Relaxed structures from a DFT study of an O vacancy near the interface of amorphous Al2O3 on amorphous SiO2

They can include metastable forms and reference structures, such as a clean host or a free molecule. Learned potentials proposed many of the starting structures, and made any amorphous part.

A periodic cell (Al52O147Si35), relaxed in HSE06:
234
Lattice="11 0 0 0 11 0 0 0 24.3453" pbc="T T T"
Al 5.345 0.996 0.121
Al 2.37 8.41 0.055
Al 2.488 2.896 0.155
O 2.867 6.323 0.217
Si 7.105 7.401 0.262
O 1.034 1.937 0.381
Si 8.867 5.129 0.415
O 4.177 8.688 0.388
O 4.067 2.153 0.515
Al 5.974 4.812 0.594
O 2.381 10.283 0.615
Al 0.878 0.203 0.781
Al 10.496 2.782 0.854
O 9.443 1.501 1.21
O 7.62 4.34 1.154
O 6.042 6.535 1.189
Al 9.834 7.741 1.232
O 8.074 8.286 1.261
O 9.543 6.011 1.634
Al 3.834 10.006 1.623
O 5.137 0.193 1.738
O 1.848 7.984 1.7
O 2.624 3.678 1.781
Al 2.373 6.307 1.945
O 5.418 4.096 2.086
Al 4.158 2.933 2.189
O 10.907 3.532 2.397
O 0.618 10.845 2.525
Al 8.501 1.25 2.592
O 10.508 8.507 2.603
Al 7.4 9.082 2.842
O 7.483 10.825 2.797
Al 5.418 6.766 2.927
Al 1.249 9.171 2.885
Al 7.115 4.101 3.003
Al 10.304 5.129 2.992
O 1.177 5.52 2.952
O 5.794 8.45 2.965
O 7.076 2.26 3.101
Al 1.503 3.676 3.205
O 3.672 6.428 3.195
O 3.066 9.859 3.191
Al 5.917 0.854 3.266
O 4.403 1.979 3.64
O 8.744 4.372 3.692
Al 0.315 0.86 3.933
O 1.639 1.991 3.912
O 6.353 5.602 3.929
O 9.597 1.347 3.986
O 8.382 8.386 4.097
O 10.153 6.255 4.322
Al 10.185 7.981 4.338
O 2.751 4.061 4.443
O 0.968 8.536 4.525
Al 3.856 10.279 4.697
O 5.539 10.83 4.689
Al 3.022 5.745 4.791
Al 3.146 2.333 4.997
Al 9.123 5.184 5.349
Al 9.41 2.381 5.412
O 10.86 3.345 5.402
O 0.243 10.883 5.463
O 2.983 0.528 5.607
O 3.554 8.801 5.634
O 4.403 5.701 5.821
Al 6.215 5.936 5.759
Al 7.885 8.209 5.808
O 7.99 6.383 6
Al 1.867 8.321 5.981
O 8.372 3.646 6.066
O 1.994 6.583 6.139
O 7.972 10.037 6.112
Al 6.502 0.028 6.229
O 6.101 7.724 6.174
O 9.828 8.335 6.188
Al 9.688 10.432 6.441
Al 1.587 0.143 6.595
O 6.564 1.664 6.608
O 9.503 1.24 6.736
O 3.528 2.956 6.693
O 10.285 5.487 6.735
Al 4.728 8.522 6.904
Al 10.979 3.939 7.021
O 6.096 4.588 7.015
Al 7.108 3.166 7.154
Al 4.338 4.549 7.269
O 5.598 9.995 7.266
O 1.687 9.509 7.362
Al 9.811 6.917 7.624
O 1.266 1.456 7.7
O 1.549 4.235 7.678
Al 1.845 5.944 7.87
Al 2.513 2.808 8.241
O 10.111 10.488 8.181
Al 10.508 1.319 8.326
O 3.558 5.886 8.329
O 10.13 3.116 8.368
O 0.459 6.967 8.466
O 8.748 8.127 8.517
O 3.999 8.755 8.534
O 8.707 5.712 8.759
O 7.365 3.307 8.952
O 4.263 3.636 8.978
Al 2.433 9.388 9.022
Al 5.703 9.618 9.009
Al 8.921 9.722 9.22
Al 8.982 4.061 9.332
O 7.312 10.406 9.322
Al 7.738 7.012 9.423
O 6.221 7.938 9.648
O 5.048 0.126 9.723
Al 5.843 3.671 9.831
O 1.941 2.72 9.933
O 2.423 10.859 9.977
Al 3.74 5.346 10.117
O 1.772 5.458 10.138
O 10.83 1.039 10.166
Al 0.685 6.879 10.244
O 1.906 8.207 10.307
O 5.636 5.312 10.391
Al 6.662 0.659 10.513
Al 1.575 1.238 10.814
O 9.513 9.879 10.826
O 8.289 1.233 10.913
O 9.777 4.17 10.877
O 5.922 2.428 11.102
O 4.017 6.866 11.138
Al 4.021 10.835 11.116
Si 9.646 0.423 11.19
O 7.787 6.771 11.155
O 10.329 7.267 11.187
Al 1.538 3.958 11.252
Al 5.872 6.99 11.25
Si 2.941 7.982 11.619
O 3.335 4.157 11.668
O 3.705 9.318 11.867
O 5.803 10.944 11.944
O 3.071 0.967 12.085
O 0.945 2.373 12.181
O 7.599 4.002 12.229
Si 9.068 7.091 12.155
Si 9.181 4.303 12.376
Si 6.441 2.988 12.593
O 0.918 4.968 12.557
O 10.187 0.629 12.697
O 2.002 7.385 12.768
O 6.043 7.777 12.826
O 9.272 5.76 13.042
O 8.606 8.259 13.165
Si 10.785 2.013 13.297
O 5.318 3.896 13.321
Si 3.714 4.037 13.265
O 9.739 3.206 13.389
Si 6.101 0.276 13.497
O 6.856 1.722 13.508
Si 1.646 5.983 13.541
Si 3.248 1.113 13.714
Si 7.114 8.45 13.818
O 3.131 2.701 13.992
O 3.073 5.316 14.024
O 6.93 10.062 14.106
O 4.666 0.513 14.194
O 2.154 0.231 14.489
O 0.671 6.376 14.736
O 0.151 1.742 14.835
O 7.077 7.846 15.318
Si 1.054 0.653 15.602
O 0.251 10.382 16.137
Si 10.983 6.502 16.169
O 9.802 5.418 16.417
O 10.363 7.982 16.37
O 1.779 1.36 16.831
Si 6.964 7.973 16.926
O 1.155 6.298 17.246
Si 10.683 9.318 17.209
O 5.455 7.528 17.344
O 8.132 1.107 17.528
O 7.782 6.697 17.541
O 1.799 3.796 17.684
Si 8.831 5.485 17.724
O 8.19 3.966 17.911
O 9.379 9.891 17.946
Si 7.871 10.448 17.887
O 3.203 8.426 17.971
Si 1.888 2.266 18.137
Si 1.91 5.302 18.239
O 3.457 5.799 18.238
Si 4.24 7.23 18.33
O 0.682 8.985 18.419
Si 8.009 2.443 18.515
O 3.322 1.989 18.832
O 9.755 6.042 18.943
Si 2.152 9.028 19.029
O 0.771 1.806 19.238
O 6.537 2.19 19.187
O 2.504 10.55 19.344
O 7.127 10.593 19.339
O 1.147 5.303 19.679
O 9.067 2.371 19.767
Si 3.305 0.806 19.936
O 4.694 7.312 19.897
Si 6.319 0.82 20.047
O 4.793 0.361 20.205
Si 10.676 5.736 20.239
O 2.293 8.116 20.362
Si 0.815 1.424 20.83
O 9.746 4.661 20.988
Si 9.534 3.103 21.149
Si 3.614 7.522 21.092
O 2.408 1.323 21.207
O 0.08 0.074 21.301
O 10.934 6.819 21.38
O 6.723 1.073 21.556
O 10.992 2.559 21.618
O 3.341 6.18 21.932
O 4.239 8.615 22.102
O 9.928 8.991 22.116
O 8.428 2.87 22.299
Si 10.18 10.516 22.545
Si 10.981 7.853 22.607
Si 7.712 1.487 22.738
O 8.809 0.318 22.759
O 1.496 8.305 22.941
O 2.471 4.056 23.266
Si 3.406 5.354 23.317
Si 5.027 9.135 23.374
O 5.084 10.704 23.389
O 6.444 8.358 23.526
O 4.938 4.901 23.611
O 7.964 6.207 23.892
O 10.43 7.349 24.039
O 10.881 10.464 23.98
O 6.848 1.724 24.076
O 9.941 4.118 24.213

A periodic cell (Al52O147Si35, charge -1, net moment 1 μB), relaxed in HSE06:
234
Lattice="11 0 0 0 11 0 0 0 24.3453" pbc="T T T"
Al 5.33 1.006 0.105
Al 2.478 2.909 0.148
Al 2.378 8.414 0.056
O 2.867 6.344 0.216
Si 7.111 7.421 0.256
O 1.027 1.946 0.39
Si 8.887 5.165 0.423
O 4.18 8.706 0.366
O 4.046 2.151 0.512
Al 5.989 4.817 0.576
O 2.381 10.3 0.621
Al 0.878 0.21 0.793
Al 10.497 2.804 0.864
O 7.638 4.358 1.147
O 9.428 1.538 1.219
O 6.056 6.542 1.185
Al 9.844 7.771 1.232
O 8.079 8.311 1.255
Al 3.838 10.014 1.612
O 5.137 0.203 1.731
O 9.527 6.048 1.661
O 1.862 7.999 1.709
O 2.626 3.691 1.779
Al 2.377 6.319 1.942
O 5.428 4.095 2.066
Al 4.16 2.939 2.174
O 10.909 3.54 2.417
O 0.626 10.857 2.541
Al 8.496 1.262 2.598
O 10.516 8.522 2.612
Al 7.405 9.088 2.838
O 7.482 10.832 2.802
O 1.179 5.534 2.947
Al 5.424 6.77 2.918
Al 1.258 9.183 2.891
Al 7.121 4.108 2.991
Al 10.308 5.145 2.991
O 5.8 8.453 2.965
O 7.074 2.269 3.11
Al 1.509 3.687 3.202
O 3.678 6.431 3.195
O 3.077 9.864 3.187
Al 5.913 0.862 3.26
O 4.402 1.99 3.632
O 8.745 4.384 3.69
Al 0.315 0.874 3.942
O 1.644 2 3.91
O 6.35 5.601 3.923
O 9.592 1.345 3.993
O 8.385 8.384 4.091
O 10.164 6.256 4.332
Al 10.193 7.984 4.338
O 2.748 4.071 4.446
O 0.978 8.538 4.53
Al 3.858 10.278 4.695
O 5.538 10.837 4.687
Al 3.025 5.752 4.793
Al 3.144 2.336 4.99
Al 9.125 5.179 5.347
Al 9.407 2.367 5.427
O 10.864 3.317 5.416
O 0.241 10.886 5.467
O 2.981 0.525 5.602
O 3.558 8.798 5.63
O 4.404 5.704 5.825
Al 6.215 5.931 5.753
Al 7.888 8.204 5.802
O 7.992 6.378 5.997
Al 1.873 8.317 5.988
O 8.372 3.639 6.064
O 7.971 10.031 6.108
Al 6.502 0.021 6.228
O 1.998 6.581 6.151
O 6.103 7.721 6.161
O 9.83 8.335 6.185
Al 9.688 10.422 6.446
Al 1.589 0.139 6.596
O 6.566 1.657 6.609
O 9.493 1.226 6.748
O 3.526 2.951 6.682
O 10.289 5.474 6.73
Al 4.731 8.514 6.899
Al 10.982 3.926 7.026
O 6.096 4.58 7.003
Al 7.108 3.16 7.154
Al 4.34 4.537 7.267
O 5.601 9.986 7.265
O 1.69 9.506 7.362
Al 9.814 6.901 7.625
O 1.267 1.45 7.699
O 1.552 4.224 7.677
Al 1.844 5.931 7.887
Al 2.521 2.798 8.244
O 10.115 10.473 8.183
Al 10.51 1.307 8.335
O 3.558 5.859 8.335
O 10.128 3.105 8.368
O 0.454 6.955 8.47
O 8.755 8.114 8.515
O 3.994 8.739 8.523
O 8.709 5.696 8.744
O 7.362 3.3 8.949
O 4.265 3.599 8.963
Al 2.434 9.379 9.027
Al 5.705 9.595 9.009
Al 8.929 9.704 9.227
Al 8.98 4.048 9.333
O 7.315 10.374 9.33
Al 7.743 6.995 9.416
O 6.218 7.905 9.617
O 5.051 0.098 9.722
Al 5.836 3.64 9.835
O 1.938 2.714 9.93
O 2.426 10.855 9.967
Al 3.729 5.325 10.126
O 1.757 5.446 10.133
O 10.835 1.027 10.165
Al 0.672 6.87 10.255
O 1.894 8.197 10.303
O 5.618 5.282 10.384
Al 6.662 0.628 10.527
Al 1.583 1.232 10.818
O 9.533 9.861 10.826
O 8.294 1.205 10.907
O 9.781 4.157 10.872
O 5.921 2.39 11.094
O 7.777 6.729 11.138
O 4.002 6.855 11.111
Al 4.029 10.823 11.126
Si 9.656 0.406 11.195
Al 5.861 6.96 11.228
O 10.305 7.248 11.184
Al 1.528 3.949 11.26
Si 2.933 7.966 11.617
O 3.332 4.145 11.658
O 3.688 9.307 11.858
O 5.791 10.923 11.949
O 3.066 0.957 12.079
O 0.941 2.37 12.172
O 7.595 3.96 12.201
Si 9.044 7.065 12.159
Si 9.172 4.278 12.368
Si 6.445 2.942 12.592
O 0.923 4.962 12.569
O 10.205 0.614 12.695
O 1.994 7.368 12.761
O 6.008 7.755 12.774
O 9.262 5.73 13.035
O 8.561 8.221 13.159
Si 10.791 2.003 13.3
O 5.321 3.856 13.304
Si 3.72 4.022 13.259
O 9.727 3.179 13.374
Si 6.096 0.229 13.517
O 6.864 1.675 13.498
Si 1.655 5.971 13.561
Si 3.239 1.102 13.715
Si 7.059 8.37 13.838
O 3.121 2.693 13.979
O 3.096 5.309 14.007
O 6.892 9.991 14.095
O 4.655 0.506 14.187
O 2.139 0.222 14.475
O 0.173 1.759 14.829
O 0.717 6.357 14.78
O 6.966 7.68 15.268
Si 1.035 0.633 15.597
O 0.21 10.37 16.082
Si 0.016 6.507 16.216
O 10.399 7.98 16.384
O 9.859 5.415 16.471
O 1.769 1.31 16.837
Si 6.828 7.856 16.93
O 5.335 7.127 17.215
Si 10.617 9.354 17.206
O 1.167 6.289 17.314
O 7.726 6.583 17.489
O 8.389 1.323 17.591
O 1.637 3.736 17.707
Si 7.814 10.666 17.701
Si 8.856 5.522 17.759
O 3.161 8.274 17.926
O 9.293 9.917 17.866
O 8.286 4.03 18.027
Si 1.818 2.211 18.151
Si 1.828 5.222 18.301
Si 4.189 7.06 18.293
O 3.382 5.638 18.368
O 0.679 9.083 18.4
Si 8.113 2.533 18.607
O 3.263 2.01 18.846
O 9.737 6.125 19.006
Si 2.169 9 18.964
O 6.601 2.304 19.209
O 0.73 1.689 19.253
O 2.66 10.494 19.255
O 7.197 10.741 19.283
O 1.068 5.223 19.74
Si 3.334 0.79 19.91
O 9.107 2.439 19.916
O 4.674 7.266 19.854
Si 6.38 0.909 20.021
O 4.842 0.48 20.227
Si 10.633 5.761 20.291
O 2.286 8.135 20.343
Si 0.805 1.411 20.859
Si 3.615 7.528 21.045
O 9.71 4.731 21.121
O 2.396 1.218 21.195
Si 9.603 3.155 21.265
O 10.994 0.139 21.416
O 10.973 6.855 21.4
O 6.767 1.182 21.552
O 0.108 2.647 21.63
O 3.326 6.209 21.933
O 4.261 8.613 22.064
O 9.904 8.986 22.176
O 8.573 2.83 22.469
Si 10.994 7.873 22.627
Si 10.112 10.51 22.625
Si 7.717 1.495 22.781
O 8.707 0.234 22.881
O 1.499 8.361 22.951
O 2.475 4.076 23.271
Si 3.406 5.377 23.305
Si 5.028 9.143 23.339
O 5.088 10.713 23.372
O 6.445 8.369 23.522
O 4.938 4.926 23.607
O 7.982 6.233 23.892
O 6.817 1.768 24.099
O 10.474 7.335 24.066
O 10.828 10.445 24.062
O 9.999 4.18 24.255

A periodic cell (Al52O147Si35, charge -2), relaxed in HSE06:
234
Lattice="11 0 0 0 11 0 0 0 24.3453" pbc="T T T"
Al 5.377 1.095 0.051
Al 2.423 2.868 0.067
O 3.92 9.005 0.189
O 10.431 9.984 0.157
O 0.897 2.009 0.294
O 3.024 6.182 0.289
Si 7.046 7.55 0.275
O 4.038 2.173 0.429
Si 8.901 5.413 0.427
Al 6.009 4.923 0.554
O 2.063 10.572 0.613
Al 10.462 2.942 0.819
Al 0.381 0.358 0.906
Al 9.905 8.132 1.023
O 7.661 4.529 1.148
O 5.996 6.645 1.185
O 8.057 8.455 1.208
O 9.657 1.437 1.258
Al 3.63 10.299 1.485
O 1.794 8.143 1.559
O 5.095 0.272 1.669
O 2.567 3.606 1.715
O 9.503 6.304 1.653
Al 2.374 6.481 1.858
O 5.422 4.142 2.009
Al 4.147 2.984 2.085
O 10.842 3.635 2.406
Al 8.517 1.294 2.577
O 10.505 8.596 2.583
O 0.515 10.951 2.648
O 1.175 5.62 2.805
Al 7.414 9.143 2.816
O 7.471 10.894 2.755
Al 7.118 4.192 2.941
Al 10.296 5.308 2.9
Al 5.39 6.851 2.917
Al 1.204 9.286 2.85
O 7.098 2.334 3.018
O 5.828 8.506 3.008
Al 1.488 3.774 3.112
O 3.021 9.982 3.098
Al 5.905 0.931 3.196
O 3.631 6.576 3.188
O 4.391 2.059 3.572
O 8.727 4.516 3.648
O 1.617 2.096 3.88
O 6.299 5.647 3.906
Al 0.274 1.002 4.027
O 9.525 1.401 4.022
O 8.394 8.435 4.069
O 10.217 6.308 4.335
Al 10.189 8.038 4.286
O 2.717 4.167 4.376
O 0.973 8.611 4.488
Al 3.833 10.356 4.611
O 5.518 10.912 4.635
Al 3.019 5.833 4.754
Al 3.109 2.42 4.929
Al 9.116 5.228 5.297
O 2.95 0.585 5.547
Al 9.344 2.348 5.502
O 10.862 3.179 5.499
O 0.207 10.955 5.508
O 3.547 8.87 5.553
Al 6.194 5.974 5.73
O 4.377 5.764 5.819
Al 7.88 8.242 5.767
Al 1.867 8.382 5.938
O 8.349 3.686 6.034
O 7.986 6.418 5.976
O 1.982 6.646 6.116
O 6.094 7.765 6.129
O 7.948 10.059 6.088
Al 6.485 0.067 6.184
O 9.821 8.373 6.167
Al 9.671 10.416 6.466
Al 1.591 0.188 6.588
O 6.563 1.709 6.553
O 3.476 3.014 6.631
O 10.278 5.467 6.694
O 9.408 1.21 6.818
Al 4.715 8.576 6.828
Al 10.947 3.915 7.045
O 6.069 4.624 6.981
Al 7.085 3.21 7.136
Al 4.31 4.569 7.245
O 5.581 10.038 7.23
O 1.695 9.542 7.329
Al 9.792 6.899 7.593
O 1.257 1.471 7.716
O 1.512 4.253 7.682
Al 1.809 5.964 7.822
Al 2.499 2.835 8.239
O 10.127 10.455 8.197
O 3.5 5.848 8.337
Al 10.492 1.302 8.353
O 10.097 3.103 8.388
O 0.427 6.958 8.45
O 8.75 8.109 8.505
O 3.983 8.742 8.463
O 8.703 5.69 8.731
O 7.328 3.324 8.933
O 4.24 3.573 8.92
Al 2.427 9.387 8.997
Al 5.702 9.585 8.969
Al 8.929 9.694 9.232
O 7.311 10.357 9.311
Al 8.955 4.047 9.353
Al 7.737 6.991 9.404
O 6.204 7.892 9.582
O 5.044 0.078 9.696
Al 5.792 3.626 9.826
O 1.903 2.74 9.928
O 2.419 10.863 9.935
Al 3.667 5.33 10.135
O 10.828 1.018 10.174
O 1.708 5.457 10.186
Al 0.635 6.881 10.242
O 1.864 8.21 10.274
O 5.561 5.265 10.374
Al 6.652 0.608 10.511
Al 1.581 1.244 10.802
O 9.519 9.854 10.834
O 8.286 1.193 10.88
O 9.779 4.148 10.885
O 5.914 2.359 11.066
O 7.744 6.702 11.123
O 3.969 6.875 11.072
Al 4.019 10.816 11.097
Si 9.645 0.4 11.2
Al 5.828 6.948 11.198
O 10.262 7.243 11.175
Al 1.483 3.956 11.288
O 3.3 4.145 11.649
Si 2.897 7.971 11.598
O 3.632 9.321 11.85
O 5.778 10.886 11.924
O 3.077 0.987 12.023
O 0.921 2.351 12.179
O 7.591 3.915 12.174
Si 9.001 7.05 12.16
Si 9.158 4.258 12.384
Si 6.439 2.903 12.577
O 0.91 4.932 12.646
O 10.172 0.608 12.706
O 1.965 7.348 12.733
O 5.952 7.761 12.725
O 9.244 5.717 13.03
Si 3.709 4.004 13.247
O 8.493 8.189 13.163
Si 10.781 1.985 13.321
O 5.298 3.799 13.259
O 9.718 3.164 13.391
Si 6.064 0.187 13.498
O 6.852 1.624 13.472
Si 1.673 5.967 13.587
Si 3.206 1.093 13.668
Si 6.979 8.316 13.853
O 3.083 2.68 13.958
O 3.126 5.311 13.992
O 4.617 0.492 14.149
O 6.831 9.951 14.111
O 2.07 0.174 14.333
O 0.165 1.726 14.849
O 0.816 6.401 14.849
O 6.823 7.65 15.275
Si 1.082 0.599 15.566
Si 6.7 6.117 16.07
O 0.221 10.384 16.14
Si 0.173 6.448 16.324
O 10.064 5.308 16.543
O 10.549 7.918 16.571
O 2.02 1.272 16.665
O 5.41 6.385 17.151
O 7.848 6.441 17.33
Si 10.838 9.318 17.316
O 1.335 6.14 17.388
Si 8.927 5.361 17.716
O 1.636 3.547 17.804
O 8.301 3.864 17.813
O 3.428 7.868 17.79
Si 1.914 1.995 18.11
O 9.057 1.334 18.241
O 9.618 9.823 18.235
Si 4.377 6.632 18.286
O 1.092 9.09 18.293
Si 1.893 5.018 18.397
O 3.455 5.311 18.575
Si 8.189 2.589 18.754
Si 2.582 8.806 18.774
O 3.319 1.823 18.901
O 3.362 10.198 18.879
O 0.784 1.234 18.954
O 6.668 2.08 19.065
O 9.655 5.761 19.136
Si 9.333 0.065 19.285
Si 3.452 0.495 19.829
O 1.111 5.122 19.808
O 4.872 7.026 19.83
O 7.773 10.881 19.957
Si 6.538 0.937 20.221
O 8.758 2.974 20.215
O 2.523 8.052 20.219
O 4.997 0.447 20.354
Si 10.69 5.635 20.363
Si 0.495 0.822 20.612
O 2.179 0.464 20.869
Si 3.811 7.445 20.982
O 0.191 2.373 21.129
O 10.946 6.987 21.181
Si 9.807 3.112 21.404
O 10.112 4.679 21.534
O 6.803 1.59 21.692
O 4.394 8.661 21.906
O 3.417 6.25 21.987
O 0.085 0.19 22.224
O 9.753 8.943 22.195
Si 10.913 7.84 22.518
O 9.044 2.545 22.741
Si 7.813 1.508 22.928
O 1.374 8.445 22.857
Si 9.929 10.357 22.917
O 8.477 0.039 23.071
O 2.538 4.041 23.193
Si 4.949 9.286 23.245
Si 3.489 5.335 23.313
O 5.099 10.858 23.257
O 5.04 4.874 23.527
O 6.322 8.51 23.606
O 7.895 6.374 23.873
O 10.419 7.23 23.949
O 6.927 1.826 24.253
O 9.965 4.353 24.306
Al 2.111 8.874 24.304

A periodic cell (Al52O147Si35, charge -2), relaxed in HSE06:
234
Lattice="11 0 0 0 11 0 0 0 24.3453" pbc="T T T"
Al 2.386 8.437 0.049
Al 5.344 1.028 0.072
Al 2.474 2.917 0.132
O 2.869 6.372 0.21
Si 7.123 7.452 0.253
O 4.179 8.748 0.322
O 1.016 1.961 0.369
Si 8.899 5.204 0.427
O 4.048 2.162 0.484
Al 5.993 4.838 0.566
O 2.367 10.332 0.613
Al 0.855 0.226 0.785
Al 10.493 2.827 0.853
O 7.646 4.387 1.134
O 9.428 1.56 1.216
O 6.068 6.564 1.177
Al 9.861 7.801 1.229
O 8.096 8.34 1.251
Al 3.833 10.05 1.585
O 5.146 0.224 1.705
O 9.52 6.086 1.674
O 1.883 8.031 1.709
O 2.63 3.688 1.766
Al 2.383 6.348 1.935
O 5.433 4.105 2.05
Al 4.168 2.941 2.149
O 10.91 3.55 2.417
O 0.625 10.88 2.54
Al 8.498 1.278 2.594
O 10.531 8.541 2.615
Al 7.416 9.104 2.834
O 7.486 10.848 2.797
O 1.182 5.548 2.92
Al 5.431 6.787 2.912
Al 1.269 9.21 2.891
Al 7.125 4.123 2.981
Al 10.314 5.162 2.982
O 5.813 8.468 2.958
O 7.076 2.285 3.101
Al 5.916 0.874 3.246
Al 1.516 3.701 3.184
O 3.685 6.447 3.188
O 3.087 9.892 3.171
O 4.403 2.001 3.615
O 8.748 4.403 3.68
Al 0.315 0.894 3.943
O 1.646 2.017 3.903
O 6.35 5.61 3.914
O 9.589 1.356 3.992
O 8.396 8.391 4.083
O 10.18 6.264 4.332
Al 10.206 7.994 4.336
O 2.75 4.088 4.431
O 0.991 8.552 4.527
Al 3.863 10.293 4.685
O 5.542 10.851 4.677
Al 3.033 5.766 4.788
Al 3.145 2.35 4.977
Al 9.131 5.183 5.339
Al 9.402 2.364 5.434
O 10.862 3.306 5.423
O 0.243 10.9 5.465
O 2.983 0.538 5.592
O 3.564 8.809 5.617
Al 6.218 5.937 5.747
O 4.407 5.713 5.826
Al 7.893 8.208 5.792
O 7.996 6.381 5.987
Al 1.882 8.326 5.987
O 8.369 3.644 6.057
O 2.001 6.588 6.146
O 6.107 7.729 6.141
O 7.973 10.034 6.101
Al 6.504 0.026 6.222
O 9.834 8.339 6.18
Al 9.691 10.422 6.444
Al 1.595 0.148 6.591
O 6.568 1.661 6.609
O 3.521 2.962 6.668
O 10.294 5.473 6.722
O 9.486 1.224 6.753
Al 4.734 8.515 6.889
Al 10.981 3.923 7.029
O 6.098 4.586 6.998
Al 7.107 3.165 7.154
Al 4.341 4.537 7.266
O 5.605 9.987 7.26
O 1.692 9.515 7.357
Al 9.818 6.898 7.621
O 1.266 1.456 7.697
O 1.549 4.227 7.678
Al 1.842 5.936 7.879
Al 2.525 2.803 8.243
O 10.117 10.47 8.181
Al 10.511 1.305 8.337
O 3.55 5.843 8.341
O 10.123 3.103 8.367
O 0.451 6.952 8.47
O 8.765 8.109 8.514
O 3.992 8.735 8.514
O 8.714 5.69 8.731
O 7.356 3.302 8.949
O 4.265 3.573 8.948
Al 2.433 9.377 9.026
Al 5.708 9.582 9.003
Al 8.937 9.698 9.23
Al 8.975 4.045 9.332
O 7.319 10.354 9.338
Al 7.747 6.987 9.405
O 6.214 7.883 9.589
O 5.055 0.079 9.726
Al 5.824 3.621 9.839
O 1.935 2.722 9.927
O 2.427 10.854 9.963
Al 3.708 5.32 10.136
O 1.741 5.445 10.148
O 10.84 1.026 10.162
Al 0.659 6.87 10.259
O 1.879 8.2 10.307
O 5.592 5.262 10.384
Al 6.664 0.605 10.54
Al 1.593 1.235 10.812
O 9.55 9.854 10.824
O 8.299 1.189 10.904
O 9.774 4.148 10.871
O 5.919 2.366 11.092
O 7.765 6.701 11.122
O 3.982 6.86 11.092
Al 4.037 10.812 11.133
Si 9.665 0.399 11.195
Al 5.846 6.942 11.201
O 10.286 7.236 11.185
Al 1.518 3.949 11.272
Si 2.917 7.963 11.625
O 3.325 4.147 11.661
O 3.655 9.31 11.875
O 5.79 10.902 11.958
O 3.085 0.978 12.056
O 0.94 2.367 12.164
O 7.584 3.934 12.194
Si 9.02 7.048 12.159
Si 9.158 4.261 12.366
Si 6.442 2.91 12.597
O 0.916 4.949 12.594
O 10.215 0.607 12.694
O 5.97 7.745 12.725
O 1.978 7.353 12.765
O 9.248 5.712 13.03
O 8.517 8.191 13.156
Si 10.795 2 13.298
O 5.316 3.827 13.301
Si 3.717 4.02 13.263
O 9.717 3.162 13.366
Si 6.094 0.193 13.537
O 6.871 1.64 13.493
Si 1.646 5.963 13.586
Si 3.241 1.107 13.697
Si 7.003 8.304 13.842
O 3.107 2.694 13.975
O 3.098 5.308 14.011
O 6.845 9.927 14.103
O 4.649 0.511 14.18
O 2.126 0.216 14.415
O 0.194 1.777 14.822
O 0.717 6.343 14.815
O 6.867 7.527 15.214
Si 1.048 0.625 15.563
O 0.221 10.364 16.022
Si 0.015 6.524 16.258
O 10.441 8.008 16.422
O 9.821 5.484 16.537
O 1.814 1.275 16.797
Si 6.571 7.791 16.895
O 5.293 6.636 17.162
Si 10.643 9.405 17.212
O 1.154 6.24 17.355
O 7.756 6.79 17.536
O 8.586 1.555 17.622
Si 7.909 10.925 17.602
O 1.491 3.659 17.732
Si 8.814 5.675 17.819
O 3.211 8.087 17.868
O 9.357 10.031 17.874
Si 1.771 2.139 18.138
O 8.219 4.21 18.116
Si 1.743 5.131 18.344
Si 4.188 6.83 18.27
O 0.788 9.14 18.344
O 3.302 5.467 18.476
Si 8.152 2.695 18.643
O 3.213 2.008 18.853
Si 2.287 8.95 18.865
O 9.698 6.199 19.109
O 2.907 10.413 19.086
O 0.701 1.517 19.206
O 6.627 2.427 19.187
O 7.329 10.92 19.266
Si 3.388 0.737 19.846
O 0.984 5.148 19.777
O 4.696 7.135 19.82
Si 6.444 1.025 19.995
O 9.125 2.583 19.967
O 4.906 0.588 20.23
O 2.355 8.159 20.299
Si 10.607 5.774 20.358
Si 0.801 1.335 20.821
Si 3.663 7.511 20.997
O 2.377 1.019 21.125
Si 9.708 3.177 21.324
O 9.734 4.77 21.282
O 0.051 6.876 21.424
O 10.875 0.191 21.47
O 6.813 1.361 21.534
O 0.249 2.68 21.533
O 3.315 6.24 21.938
O 4.342 8.604 21.998
O 9.896 8.962 22.201
O 8.805 2.693 22.581
Si 0.031 7.895 22.64
Si 10.032 10.49 22.66
Si 7.75 1.486 22.799
O 8.571 0.104 22.921
O 1.521 8.435 22.939
O 2.478 4.099 23.271
Si 3.407 5.402 23.299
Si 5.046 9.168 23.294
O 5.107 10.74 23.329
O 6.462 8.402 23.525
O 4.941 4.955 23.601
O 8.009 6.275 23.888
O 6.83 1.806 24.099
O 10.544 7.348 24.091
O 10.768 10.453 24.092
O 10.029 4.234 24.278
